Relaxed surfaces of Sr5P3O13 (P63/m)

Miller indices refer to the conventional cell with roughly a = 9.8 Å, c = 7.3 Å. A slab's termination, or an adsorbate's site, needn't be the most stable one. Unless it was free, the lattice is the bulk crystal's, which may come from another functional.

A (0001) slab with H added as an adsorbate (1 H, 26 O, 6 P and 10 Sr atoms, net moment 1 μB), relaxed in r2SCAN with the first 22 atoms held:
43
Lattice="9.7894 0 0 -4.8947 8.4779 0 0 0 22.6941" pbc="T T F"
Sr 0 5.652 6.632
O 0.691 3.052 7.014
O -2.598 6.353 7.014
O 1.906 7.551 7.014
O 5.969 1.216 8.198
O 2.964 2.701 8.198
P 1.591 3.363 8.229
O 5.752 4.561 8.198
P -2.777 5.419 8.229
P 1.187 8.174 8.229
O -1.476 4.549 8.278
O 1.693 4.925 8.278
O -0.217 7.482 8.278
O 0 0 8.357
Sr 2.497 0.14 8.361
Sr 8.42 2.092 8.361
Sr 3.768 6.246 8.361
O 0.854 2.94 9.526
O -2.776 6.269 9.526
O 1.922 7.747 9.526
Sr 4.895 2.826 10.096
Sr 0 5.652 10.099
O 2.913 0.813 10.687
O 7.634 2.114 10.688
O 4.146 5.542 10.683
Sr 1.118 2.211 11.838
Sr -3.53 6.404 11.832
Sr 2.417 8.338 11.834
P 3.696 0.338 11.948
O 5.108 1 11.872
P 7.653 3.029 11.95
O 3.203 3.558 11.877
O 6.377 3.925 11.87
P 3.344 5.113 11.948
O 1.982 5.8 11.946
O -1.104 7.293 11.944
O -0.862 3.868 11.951
O 4.893 8.47 12.28
O 3.026 0.949 13.197
O 7.454 2.143 13.198
O 4.213 5.387 13.194
H 4.876 8.442 13.244
Sr 4.897 2.827 13.547

A (0001) slab (26 O, 6 P and 10 Sr atoms), relaxed in r2SCAN with the first 22 atoms held:
42
Lattice="9.7894 0 0 -4.8947 8.4779 0 0 0 22.6941" pbc="T T F"
Sr 0 5.652 6.632
O 0.691 3.052 7.014
O -2.598 6.353 7.014
O 1.906 7.551 7.014
O 5.969 1.216 8.198
O 2.964 2.701 8.198
P 1.591 3.363 8.229
O 5.752 4.561 8.198
P -2.777 5.419 8.229
P 1.187 8.174 8.229
O -1.476 4.549 8.278
O 1.693 4.925 8.278
O -0.217 7.482 8.278
O 0 0 8.357
Sr 2.497 0.14 8.361
Sr 8.42 2.092 8.361
Sr 3.768 6.246 8.361
O 0.854 2.94 9.526
O -2.776 6.269 9.526
O 1.922 7.747 9.526
Sr 4.895 2.826 10.096
Sr 0 5.652 10.099
O 2.973 0.865 10.66
O 7.552 2.142 10.66
O 4.158 5.468 10.659
Sr 1.127 2.241 11.833
Sr -3.517 6.379 11.833
Sr 2.388 8.333 11.833
O 4.894 8.477 11.771
P 3.686 0.346 11.942
O 5.101 1.007 11.947
P 7.645 3.018 11.942
O 3.215 3.555 11.947
O -0.875 3.866 11.908
O 6.365 3.913 11.949
P 3.351 5.111 11.94
O 1.983 5.787 11.907
O -1.109 7.301 11.909
O 2.954 0.914 13.175
O 7.521 2.1 13.175
O 4.209 5.461 13.174
Sr 4.893 2.825 13.58

A (0001) slab (26 O, 6 P and 10 Sr atoms), relaxed in HSE06+D4 with the first 22 atoms held:
42
Lattice="9.7894 0 0 -4.8947 8.4779 0 0 0 22.6941" pbc="T T F"
Sr 0 5.652 6.632
O 0.691 3.052 7.014
O -2.598 6.353 7.014
O 1.906 7.551 7.014
O 5.969 1.216 8.198
O 2.964 2.701 8.198
P 1.591 3.363 8.229
O 5.752 4.561 8.198
P -2.777 5.419 8.229
P 1.187 8.174 8.229
O -1.476 4.549 8.278
O 1.693 4.925 8.278
O -0.217 7.482 8.278
O 0 0 8.357
Sr 2.497 0.14 8.361
Sr 8.42 2.092 8.361
Sr 3.768 6.246 8.361
O 0.854 2.94 9.526
O -2.776 6.269 9.526
O 1.922 7.747 9.526
Sr 4.895 2.826 10.096
Sr 0 5.652 10.099
O 2.964 0.86 10.65
O 7.562 2.136 10.65
O 4.158 5.481 10.65
O 0 0 11.791
Sr 1.137 2.238 11.815
Sr -3.525 6.374 11.815
Sr 2.388 8.344 11.815
P 3.685 0.348 11.923
O 5.101 0.997 11.909
P 7.646 3.017 11.923
O 3.208 3.562 11.909
O -0.869 3.849 11.901
O 6.376 3.919 11.909
P 3.353 5.113 11.923
O 1.996 5.801 11.901
O -1.127 7.306 11.901
O 2.974 0.934 13.155
O 7.493 2.108 13.155
O 4.217 5.435 13.155
Sr 4.895 2.826 13.537

A (0001) slab with H added as an adsorbate (1 H, 26 O, 6 P and 10 Sr atoms, net moment 1 μB), relaxed in HSE06+D4 with the first 22 atoms held:
43
Lattice="9.7894 0 0 -4.8947 8.4779 0 0 0 22.6941" pbc="T T F"
Sr 0 5.652 6.632
O 0.691 3.052 7.014
O -2.598 6.353 7.014
O 1.906 7.551 7.014
O 5.969 1.216 8.198
O 2.964 2.701 8.198
P 1.591 3.363 8.229
O 5.752 4.561 8.198
P -2.777 5.419 8.229
P 1.187 8.174 8.229
O -1.476 4.549 8.278
O 1.693 4.925 8.278
O -0.217 7.482 8.278
O 0 0 8.357
Sr 2.497 0.14 8.361
Sr 8.42 2.092 8.361
Sr 3.768 6.246 8.361
O 0.854 2.94 9.526
O -2.776 6.269 9.526
O 1.922 7.747 9.526
Sr 4.895 2.826 10.096
Sr 0 5.652 10.099
O 2.904 0.809 10.676
O 7.624 2.112 10.674
O 4.143 5.539 10.669
O 5.099 0.983 11.845
Sr 1.121 2.206 11.815
O 3.192 3.56 11.847
O 6.382 3.925 11.849
Sr -3.549 6.396 11.813
Sr 2.414 8.346 11.816
P 3.686 0.336 11.931
P 7.648 3.023 11.931
O -0.862 3.845 11.938
P 3.34 5.108 11.926
O 1.988 5.806 11.931
O -1.134 7.294 11.94
O 4.89 8.475 12.255
O 3.029 0.963 13.175
O 7.432 2.138 13.173
O 4.212 5.366 13.169
H 4.89 8.475 13.216
Sr 4.891 2.823 13.512
